Relaxed structures from a DFT study of rutile TiO2; (100) film at +3% biaxial strain

They can include metastable forms, forms that only their symmetry keeps from distorting, and reference structures, such as a clean host or a free molecule. Many lattices were held, and may come from another functional. Learned potentials proposed many of the starting structures, and made any amorphous part.

A crystal, started in the rutile structure (TiO2), relaxed in PBEsol while clamped as a (100) film:
{"group": "Pnn2", "cell": {"a": 4.454, "b": 4.731, "c": 3.027}, "sites": [["O", "4c", 0.2058, 0.3127, 0.4832], ["Ti", "2b", 0, 0.5, 0.0343]]}

A crystal, started in the rutile structure (TiO2), loosely relaxed in PBEsol while clamped as a (100) film:
{"group": "C2", "cell": {"a": 8.887, "b": 12.109, "c": 6.49, "beta": 133.2}, "sites": [["O", "4c", 0.0548, 0.0037, 0.8154], ["O", "4c", 0.0549, 0.2534, 0.8136], ["O", "4c", 0.0554, 0.5046, 0.8143], ["O", "4c", 0.056, 0.7544, 0.8162], ["O", "4c", 0.2396, 0.1289, 0.6837], ["O", "4c", 0.2401, 0.3785, 0.6851], ["O", "4c", 0.2404, 0.6296, 0.6854], ["O", "4c", 0.2412, 0.8794, 0.6861], ["Ti", "4c", 0.2326, 0.2543, 0.4906], ["Ti", "4c", 0.2328, 0.881, 0.9907], ["Ti", "4c", 0.2419, 0.6305, 0.9755], ["Ti", "4c", 0.244, 0.5037, 0.4768]]}

A crystal, started in the rutile structure (TiO2), relaxed in LDA while clamped as a (100) film:
{"group": "Pnn2", "cell": {"a": 4.395, "b": 4.688, "c": 3.007}, "sites": [["O", "4c", 0.207, 0.3145, 0.4884], ["Ti", "2b", 0, 0.5, 0.0239]]}
